Relaxed crystal structures

Li2TiSiO5 (P4/nmm), relaxed in r2SCAN+D4:
{"group": "P4/nmm", "origin": 2, "cell": {"a": 6.417, "c": 4.369}, "sites": [["Li", "4e", 0, 0, 0.5], ["Ti", "2c", 0.25, 0.25, 0.0975], ["Si", "2a", 0.75, 0.25, 0], ["O", "8i", 0.25, 0.5448, 0.2187], ["O", "2c", 0.25, 0.25, 0.707]]}

Li2ZrSiO5 (P4/nmm), relaxed in r2SCAN+D4:
{"group": "P4/nmm", "origin": 2, "cell": {"a": 6.748, "c": 4.293}, "sites": [["Li", "4e", 0, 0, 0.5], ["Zr", "2c", 0.25, 0.25, 0.1101], ["Si", "2a", 0.75, 0.25, 0], ["O", "8i", 0.25, 0.5524, 0.2175], ["O", "2c", 0.25, 0.25, 0.6624]]}

Li2AlTaO5 (P4/nmm), relaxed in r2SCAN+D4:
{"group": "P4/nmm", "origin": 2, "cell": {"a": 6.725, "c": 4.279}, "sites": [["Li", "4e", 0, 0, 0.5], ["Ta", "2c", 0.25, 0.25, 0.1251], ["Al", "2a", 0.75, 0.25, 0], ["O", "8i", 0.25, 0.5348, 0.2312], ["O", "2c", 0.25, 0.25, 0.7001]]}

Li2AlNbO5 (P4/nmm), relaxed in r2SCAN+D4:
{"group": "P4/nmm", "origin": 2, "cell": {"a": 6.678, "c": 4.369}, "sites": [["Li", "4e", 0, 0, 0.5], ["Nb", "2c", 0.25, 0.25, 0.117], ["Al", "2a", 0.75, 0.25, 0], ["O", "8i", 0.25, 0.5355, 0.2317], ["O", "2c", 0.25, 0.25, 0.7058]]}

Al2TaO5F (Pmn21), relaxed in r2SCAN+D4:
{"group": "Pmn2_1", "cell": {"a": 8.748, "b": 4.514, "c": 4.514}, "sites": [["Ta", "2a", 0, 0.7142, 0.98], ["Al", "4b", 0.3248, 0.7493, 0.0199], ["F", "2a", 0, 0.053, 0.3205], ["O", "2a", 0, 0.4198, 0.688], ["O", "4b", 0.3315, 0.0522, 0.311], ["O", "4b", 0.3339, 0.4553, 0.7147]]}

Al2TaO5F (C2/m), relaxed in r2SCAN+D4:
{"group": "C2/m", "cell": {"a": 17.335, "b": 3.718, "c": 6.174, "beta": 95.4}, "sites": [["Ta", "4i", 0.1414, 0, 0.2538], ["Al", "4i", 0.22, 0, 0.8351], ["Al", "4i", 0.0666, 0, 0.665], ["O", "4i", 0.1168, 0, 0.939], ["O", "4i", 0.2573, 0, 0.1403], ["O", "4i", 0.0388, 0, 0.3311], ["O", "4i", 0.1664, 0, 0.5706], ["O", "4i", 0.3246, 0, 0.7476], ["F", "4i", 0.4359, 0, 0.3424]]}

Al2NbO5F (C2/m), relaxed in r2SCAN+D4:
{"group": "C2/m", "cell": {"a": 17.377, "b": 3.707, "c": 6.175, "beta": 95.5}, "sites": [["Nb", "4i", 0.1409, 0, 0.2546], ["Al", "4i", 0.2203, 0, 0.836], ["Al", "4i", 0.0667, 0, 0.6655], ["O", "4i", 0.1164, 0, 0.9406], ["O", "4i", 0.2579, 0, 0.1396], ["O", "4i", 0.0387, 0, 0.3313], ["O", "4i", 0.1659, 0, 0.5718], ["O", "4i", 0.3238, 0, 0.746], ["F", "4i", 0.4363, 0, 0.3416]]}

Al2TaO5F (C2/m), relaxed in r2SCAN+D4:
{"group": "C2/m", "cell": {"a": 16.173, "b": 3.739, "c": 9.084, "beta": 129.08}, "sites": [["Ta", "4i", 0.1046, 0, 0.7308], ["Al", "4i", 0.1716, 0, 0.4656], ["Al", "4i", 0.2266, 0, 0.2234], ["O", "4i", 0.1499, 0, 0.9698], ["O", "4i", 0.0447, 0, 0.4231], ["O", "4i", 0.2408, 0, 0.7367], ["O", "4i", 0.3001, 0, 0.4935], ["O", "4i", 0.363, 0, 0.2726], ["F", "4i", 0.1111, 0, 0.2149]]}

Zn2(PO4)(OH) (P-1), relaxed in r2SCAN+D4:
{"group": "P-1", "cell": {"a": 5.508, "b": 5.668, "c": 6.452, "alpha": 102.61, "beta": 103.22, "gamma": 86.77}, "sites": [["Zn", "2i", 0.3854, 0.249, 0.4922], ["Zn", "2i", 0.0259, 0.7373, 0.1892], ["P", "2i", 0.8329, 0.2493, 0.2737], ["O", "2i", 0.5951, 0.3811, 0.3304], ["O", "2i", 0.9406, 0.3869, 0.1333], ["O", "2i", 0.0287, 0.2476, 0.4881], ["O", "2i", 0.7708, 0.9907, 0.1473], ["O", "2i", 0.3586, 0.8899, 0.2954], ["H", "2i", 0.4302, 0.9063, 0.1748]]}
